Relaxed surfaces of YLi3Cu8 (R3m)

Miller indices refer to the conventional cell with roughly a = 4.9 Å, c = 24.4 Å. A slab's termination, or an adsorbate's site, needn't be the most stable one. Unless it was free, the lattice is the bulk crystal's, which may come from another functional.

A (0001) slab (16 Cu, 6 Li and 2 Y atoms), relaxed in r2SCAN with the first 11 atoms held:
24
Lattice="4.9434 0 0 -2.4717 4.2811 0 0 0 29.7326" pbc="T T F"
Cu 0 0 11.988
Y 0 2.854 12.518
Cu 1.237 0.714 14.07
Cu 3.706 0.714 14.07
Cu 2.472 2.852 14.07
Li 0 2.854 15.662
Cu 2.472 1.427 16.032
Li 0 0 16.443
Cu -1.228 2.145 17.984
Cu 1.228 2.145 17.984
Cu 0 4.272 17.984
Li 0 0 7.542
Cu 0 2.854 8.046
Li 2.472 1.427 8.58
Cu 0 1.408 9.941
Cu -1.252 3.577 9.941
Cu 1.252 3.577 9.941
Li 2.472 1.427 11.261
Li 0 0 19.223
Cu 0 2.854 19.995
Y 2.472 1.427 20.55
Cu 0 1.412 22.032
Cu -1.249 3.575 22.032
Cu 1.249 3.575 22.032

A (10-11) slab (48 Cu, 18 Li and 6 Y atoms), relaxed in r2SCAN with the first 26 atoms held:
72
Lattice="8.5054 0 0 2.8731 9.4601 0 0 0 27.9444" pbc="T T F"
Cu 5.621 3.459 11.865
Cu 7.057 8.189 11.865
Li 1.534 4.7 12.625
Li 2.971 9.43 12.625
Cu 2.761 0.445 12.916
Cu 3.484 2.825 12.916
Cu 7.822 2.791 12.906
Cu 4.197 5.175 12.916
Cu 9.259 7.521 12.906
Cu 4.92 7.555 12.916
Y 5.641 0.87 13.177
Y 7.077 5.6 13.177
Cu 1.404 2.157 13.966
Cu 2.84 6.887 13.966
Li 5.34 3.544 14.816
Li 6.777 8.274 14.816
Cu 3.484 1.525 15.037
Cu 7.822 1.501 15.011
Cu 8.54 3.863 15.011
Cu 9.259 6.231 15.011
Cu 4.92 6.255 15.037
Cu 9.976 8.593 15.011
Li 2.748 4.332 15.298
Li 4.185 9.062 15.298
Cu 5.621 0.876 16.08
Cu 7.057 5.606 16.08
Cu 5.63 6.038 7.897
Li 8.701 2.537 8.402
Li 10.153 7.24 8.392
Cu 6.465 0.62 8.745
Cu 7.748 5.396 8.741
Cu 3.51 5.399 8.814
Cu 4.235 7.75 8.814
Cu 2.07 0.725 8.889
Cu 2.743 2.991 8.884
Y 5.58 3.349 8.872
Y 7.093 8.301 8.86
Cu 9.886 4.772 9.762
Cu 11.36 9.445 9.813
Li 5.472 6.09 10.544
Li 3.944 1.383 10.637
Cu 7.091 1.74 10.778
Cu 7.788 4.066 10.76
Cu 8.517 6.483 10.766
Cu 9.232 8.802 10.785
Cu 3.504 4.114 10.852
Cu 4.96 8.816 10.854
Li 1.303 2.186 11.114
Li 2.766 6.91 11.102
Li 1.507 2.129 16.84
Li 2.937 6.854 16.839
Cu 7.8 0.211 17.113
Cu 3.469 0.256 17.142
Cu 9.224 4.95 17.114
Cu 5.62 7.316 17.137
Cu 4.192 2.57 17.154
Cu 4.937 4.992 17.151
Y 7.062 3.015 17.392
Y 8.486 7.759 17.397
Cu 2.825 4.328 18.13
Cu 4.262 9.02 18.168
Cu 8.538 1.316 19.124
Cu 9.24 3.614 19.118
Cu 4.909 3.678 19.163
Cu 9.928 6.029 19.168
Cu 6.391 8.388 19.197
Cu 10.642 8.388 19.171
Li 5.641 0.882 19.35
Li 7.075 5.583 19.341
Li 2.695 1.75 19.372
Li 4.127 6.508 19.374
Cu 8.504 7.746 20.121

A (01-12) slab (24 Cu, 9 Li and 3 Y atoms), relaxed in r2SCAN with the first 12 atoms held:
36
Lattice="4.9434 0 0 0 8.5054 0 0 0 25.9518" pbc="T T F"
Cu 2.472 1.311 11.692
Cu 1.234 3.512 11.717
Cu 3.709 3.512 11.717
Cu 0 5.599 11.704
Cu 1.244 7.679 11.683
Cu 3.7 7.679 11.683
Y 0 1.331 13.214
Li 2.472 5.508 13.186
Cu 2.472 2.793 13.736
Cu 0 6.956 13.712
Li 2.472 8.1 14.11
Li 0 4.293 14.269
Cu 1.208 0.564 7.744
Cu 3.736 0.564 7.744
Cu 0 2.721 7.705
Cu 1.236 4.923 7.756
Cu 3.707 4.923 7.756
Cu 2.472 6.969 7.798
Y 2.472 2.749 9.13
Li 0 6.952 9.161
Cu 0 4.215 9.713
Cu 2.472 8.378 9.706
Li 0 1.076 10.086
Li 2.472 5.702 10.213
Cu 2.472 4.168 15.734
Cu 1.217 6.266 15.724
Cu 3.726 6.266 15.724
Cu 0 8.382 15.747
Cu 1.258 2.075 15.765
Cu 3.686 2.075 15.765
Li 0 4.077 17.016
Y 2.472 8.424 17.287
Cu 0 1.366 17.71
Cu 2.472 5.593 17.662
Li 2.472 3.017 18.308
Li 0 6.572 18.343

A (10-14) slab (24 Cu, 9 Li and 3 Y atoms), relaxed in r2SCAN with the first 16 atoms held:
36
Lattice="4.9434 0 0 0 9.8376 0 0 0 25.8109" pbc="T T F"
Cu 1.237 6.141 11.137
Cu 3.706 6.141 11.137
Cu 1.244 1.145 11.187
Cu 3.7 1.145 11.187
Li 2.472 8.68 11.957
Li 2.472 3.375 12.232
Cu 0 2.395 12.942
Cu 0 4.86 12.927
Cu 0 7.385 12.882
Cu 0 9.809 12.905
Li 2.472 1.134 13.829
Y 2.472 6.119 13.782
Cu 1.234 8.625 14.623
Cu 3.709 8.625 14.623
Cu 1.228 3.629 14.674
Cu 3.715 3.629 14.674
Cu 1.198 3.624 7.802
Cu 3.746 3.624 7.802
Li 0 6.193 8.367
Li 0 1.062 8.456
Cu 2.472 2.324 9.4
Cu 2.472 4.978 9.352
Cu 2.472 7.409 9.524
Cu 2.472 9.742 9.532
Y 0 3.651 10.295
Li 0 8.538 10.383
Li 0 1.299 15.378
Li 0 5.942 15.699
Cu 2.472 0.042 16.306
Cu 2.472 2.365 16.314
Cu 2.472 4.811 16.438
Cu 2.472 7.412 16.428
Li 0 3.671 17.274
Y 0 8.678 17.33
Cu 1.2 6.146 18.002
Cu 3.743 6.146 18.002

A (10-17) slab (32 Cu, 12 Li and 4 Y atoms), relaxed in r2SCAN with the first 19 atoms held:
48
Lattice="4.9434 0 0 -2.4717 12.8055 0 0 0 26.0827" pbc="T T F"
Cu 0 4.688 11.059
Y 2.472 6.132 11.539
Cu 0 2.32 11.745
Cu -1.234 8.773 11.666
Cu 1.234 8.773 11.666
Li 0 11.439 11.764
Cu 2.472 12.784 12.369
Li 2.472 1.348 12.941
Cu 2.472 10.445 13.007
Cu 1.228 3.979 13.075
Cu 3.715 3.979 13.075
Li 0 6.41 13.474
Cu 2.472 8.027 13.738
Y 0 9.472 14.217
Cu -1.237 12.112 14.345
Cu 1.237 12.112 14.345
Li 0 1.973 14.443
Cu 2.472 5.659 14.423
Cu 2.472 3.318 15.047
Cu 2.472 3.693 7.953
Li 2.472 12.332 8.022
Cu 2.472 1.327 8.398
Y 0 2.771 8.803
Li 2.472 8.117 8.983
Cu 1.249 5.455 9.051
Cu 3.694 5.455 9.051
Cu 0 11.806 9.14
Cu 0 9.556 9.764
Cu 0 7.164 10.274
Cu 1.209 0.634 10.359
Cu 3.734 0.634 10.359
Li 2.472 10.842 10.368
Li 2.472 3.059 10.746
Li 0 4.682 15.57
Cu 2.472 0.955 15.705
Cu -1.259 7.277 15.765
Cu 1.259 7.277 15.765
Li 2.472 9.813 16.093
Cu 0 11.377 16.427
Cu 1.189 2.652 16.913
Cu 3.754 2.652 16.913
Y 0 0.04 17.071
Cu 0 8.901 17.094
Li 2.472 5.113 17.204
Cu 0 6.511 17.618
Li 2.472 8.055 18.196
Cu -1.265 10.549 18.307
Cu 1.265 10.549 18.307

A (1 0 -1 10) slab (40 Cu, 15 Li and 5 Y atoms), relaxed in r2SCAN with the first 22 atoms held:
60
Lattice="4.9434 0 0 0 16.3658 0 0 0 25.1569" pbc="T T F"
Cu 0 6.68 11.135
Cu 2.472 14.824 11.219
Li 0 11.19 11.842
Cu 1.234 8.544 12.182
Cu 3.709 8.544 12.182
Cu 2.472 12.616 12.218
Cu 1.244 0.312 12.26
Cu 3.7 0.312 12.26
Li 2.472 2.775 12.255
Cu 0 4.414 12.251
Y 2.472 5.918 12.488
Li 0 14.061 12.559
Cu 2.472 10.413 13.231
Cu 0 2.191 13.315
Li 2.472 14.923 13.938
Cu 2.472 8.147 14.347
Cu 1.237 12.277 14.277
Cu 3.706 12.277 14.277
Cu 0 16.349 14.314
Cu 1.228 4.045 14.356
Cu 3.715 4.045 14.356
Li 0 6.508 14.351
Li 0 3.694 7.578
Li 2.472 11.573 7.858
Cu 1.194 1.122 8.112
Cu 3.749 1.122 8.112
Cu 2.472 5.321 8.103
Cu 0 13.304 8.119
Cu 1.27 9.218 8.169
Cu 3.673 9.218 8.169
Y 2.472 14.851 8.232
Li 0 6.721 8.387
Cu 2.472 3.024 8.966
Cu 0 11.086 9.092
Li 2.472 7.513 9.736
Cu 2.472 0.652 10.145
Cu 1.226 4.841 10.06
Cu 3.718 4.841 10.06
Cu 0 8.882 10.142
Cu 1.254 12.943 10.121
Cu 3.689 12.943 10.121
Li 0 15.422 10.106
Y 0 2.214 10.409
Li 2.472 10.365 10.417
Li 2.472 1.427 14.621
Y 0 9.647 14.604
Cu 0 14.101 15.379
Cu 2.472 5.885 15.456
Li 0 2.133 16.212
Cu 2.472 3.612 16.339
Cu 1.258 15.95 16.305
Cu 3.685 15.95 16.305
Cu 1.223 7.747 16.415
Cu 3.72 7.747 16.415
Cu 0 11.855 16.407
Li 2.472 10.158 16.604
Li 0 5.178 16.718
Y 2.472 13.397 16.747
Cu 2.472 1.434 17.161
Cu 0 9.651 17.331
